Relaxed structures: Fm-3m Cu(100) on P4/nmm CaHCl(001)

9 cells of Cu(100) on 4 of CaHCl(001), with [01-1] along [100]; the film is strained by +0.6% and +0.6% in the plane and −0.8% along its normal. The learned potential PET-MAD placed the film on the substrate, for up to three pairs of terminations. DFT then relaxed up to 6 Å on each side of the interface, with the rest of the substrate held and the rest of the film rigid, and the same atoms of each slab alone.

The interface (Ca24Cl24Cu63H24), relaxed in r2SCAN+rVV10:
135
Lattice="7.6155 0 0 0 7.6155 0 0 0 44.8" pbc="T T F"
Cl 1.905 0.006 6.735
Cl 5.713 0.006 6.735
Cl 1.905 3.813 6.735
Cl 5.713 3.813 6.735
Ca 0.002 1.907 7.883
Ca 3.81 1.907 7.883
Ca 0.002 5.715 7.883
Ca 3.81 5.715 7.883
H 3.806 0.002 9.193
H 7.614 0.002 9.193
H 1.902 1.907 9.192
H 5.71 1.907 9.192
H 3.806 3.809 9.193
H 7.614 3.809 9.193
H 1.902 5.715 9.192
H 5.71 5.715 9.192
Ca 1.901 0.003 10.504
Ca 5.709 0.003 10.504
Ca 1.901 3.811 10.504
Ca 5.709 3.811 10.504
Cl 0 1.904 11.563
Cl 3.808 1.904 11.563
Cl 0 5.712 11.563
Cl 3.808 5.712 11.563
Cl 1.904 0 13.607
Cl 5.712 0 13.607
Cl 1.904 3.808 13.607
Cl 5.712 3.808 13.607
Ca 0 1.904 14.667
Ca 3.808 1.904 14.667
Ca 0 5.712 14.667
Ca 3.808 5.712 14.667
H 0 0 15.989
H 3.808 0 15.989
H 1.904 1.904 15.989
H 5.712 1.904 15.989
H 0 3.808 15.989
H 3.808 3.808 15.989
H 1.904 5.712 15.989
H 5.712 5.712 15.989
Ca 1.904 0 17.311
Ca 5.712 0 17.311
Ca 1.904 3.808 17.311
Ca 5.712 3.808 17.311
Cl 0 1.904 18.371
Cl 3.808 1.904 18.371
Cl 0 5.712 18.371
Cl 3.808 5.712 18.371
Cl 1.904 0 20.415
Cl 5.712 0 20.415
Cl 1.904 3.808 20.415
Cl 5.712 3.808 20.415
Ca 0.003 1.904 21.453
Ca 3.807 1.903 21.452
Ca 0.003 5.713 21.454
Ca 3.808 5.714 21.454
H 5.713 1.898 22.738
H 0.009 3.809 22.739
H 3.804 3.809 22.738
H 5.713 5.718 22.738
H 0.009 0.003 22.767
H 3.801 0.003 22.768
H 1.906 1.894 22.768
H 1.906 5.718 22.767
Ca 5.714 0.007 24.037
Ca 1.912 3.809 24.039
Ca 5.715 3.809 24.021
Ca 1.905 7.614 24.077
Cl 3.84 1.934 25.1
Cl 7.588 1.934 25.1
Cl 3.842 5.681 25.1
Cl 7.587 5.681 25.1
Cu 4.414 2.497 27.653
Cu 6.962 2.495 27.66
Cu 4.413 5.046 27.663
Cu 6.965 5.046 27.67
Cu 1.882 2.508 27.759
Cu 1.882 5.038 27.762
Cu 1.883 7.582 27.796
Cu 4.426 7.581 27.759
Cu 6.955 7.58 27.761
Cu 5.69 1.256 29.428
Cu 0.593 3.772 29.431
Cu 3.173 3.772 29.429
Cu 5.689 3.772 29.377
Cu 5.69 6.291 29.431
Cu 0.601 1.247 29.457
Cu 3.165 1.248 29.456
Cu 0.602 6.301 29.458
Cu 3.164 6.3 29.457
Cu 1.883 2.512 31.206
Cu 4.43 2.513 31.207
Cu 6.951 2.513 31.207
Cu 1.883 5.035 31.206
Cu 4.43 5.034 31.207
Cu 6.951 5.034 31.207
Cu 1.883 7.582 31.208
Cu 4.429 7.582 31.206
Cu 6.952 7.582 31.206
Cu 0.614 1.235 32.988
Cu 3.152 1.235 32.988
Cu 5.691 1.235 32.988
Cu 0.614 3.774 32.988
Cu 3.152 3.774 32.988
Cu 5.691 3.774 32.988
Cu 0.614 6.312 32.988
Cu 3.152 6.312 32.988
Cu 5.691 6.312 32.988
Cu 1.884 2.506 34.726
Cu 4.422 2.506 34.726
Cu 6.961 2.506 34.726
Cu 1.884 5.044 34.726
Cu 4.422 5.044 34.726
Cu 6.961 5.044 34.726
Cu 1.884 7.582 34.726
Cu 4.422 7.582 34.726
Cu 6.961 7.582 34.726
Cu 0.613 1.234 36.491
Cu 3.152 1.234 36.491
Cu 5.69 1.234 36.491
Cu 0.613 3.772 36.491
Cu 3.152 3.772 36.491
Cu 5.69 3.772 36.491
Cu 0.613 6.311 36.491
Cu 3.152 6.311 36.491
Cu 5.69 6.311 36.491
Cu 1.883 2.503 38.195
Cu 4.422 2.503 38.195
Cu 6.96 2.503 38.195
Cu 1.883 5.042 38.195
Cu 4.422 5.042 38.195
Cu 6.96 5.042 38.195
Cu 1.883 7.58 38.195
Cu 4.422 7.58 38.195
Cu 6.96 7.58 38.195

The strained slab of Fm-3m Cu(100) alone (Cu63), relaxed in r2SCAN+rVV10:
63
Lattice="7.6155 0 0 0 7.6155 0 0 0 24" pbc="T T F"
Cu 1.885 2.514 6.734
Cu 4.423 2.514 6.734
Cu 6.962 2.514 6.734
Cu 1.885 5.052 6.734
Cu 4.423 5.052 6.734
Cu 6.962 5.052 6.734
Cu 1.885 7.591 6.734
Cu 4.423 7.591 6.734
Cu 6.962 7.591 6.734
Cu 0.616 1.245 8.447
Cu 3.154 1.245 8.447
Cu 5.692 1.245 8.447
Cu 0.615 3.783 8.447
Cu 3.154 3.783 8.447
Cu 5.692 3.783 8.447
Cu 0.616 6.322 8.447
Cu 3.154 6.322 8.447
Cu 5.692 6.322 8.447
Cu 1.885 2.514 10.217
Cu 4.423 2.514 10.217
Cu 6.962 2.514 10.217
Cu 1.885 5.053 10.217
Cu 4.423 5.053 10.217
Cu 6.962 5.052 10.217
Cu 1.885 7.591 10.217
Cu 4.423 7.591 10.217
Cu 6.962 7.591 10.217
Cu 0.616 1.245 12.001
Cu 3.154 1.245 12.001
Cu 5.692 1.245 12.001
Cu 0.616 3.783 12.001
Cu 3.154 3.783 12.001
Cu 5.692 3.783 12.001
Cu 0.616 6.322 12.001
Cu 3.154 6.322 12.001
Cu 5.692 6.322 12.001
Cu 1.885 2.515 13.739
Cu 4.424 2.515 13.739
Cu 6.962 2.515 13.739
Cu 1.885 5.053 13.739
Cu 4.424 5.053 13.739
Cu 6.962 5.053 13.739
Cu 1.885 7.592 13.739
Cu 4.424 7.592 13.739
Cu 6.962 7.592 13.739
Cu 0.615 1.243 15.504
Cu 3.153 1.243 15.504
Cu 5.692 1.243 15.504
Cu 0.615 3.782 15.504
Cu 3.153 3.782 15.504
Cu 5.692 3.782 15.504
Cu 0.615 6.32 15.504
Cu 3.153 6.32 15.504
Cu 5.692 6.32 15.504
Cu 1.885 2.513 17.208
Cu 4.423 2.513 17.208
Cu 6.962 2.513 17.208
Cu 1.885 5.051 17.208
Cu 4.423 5.051 17.208
Cu 6.962 5.051 17.208
Cu 1.885 7.59 17.208
Cu 4.423 7.59 17.208
Cu 6.962 7.59 17.208
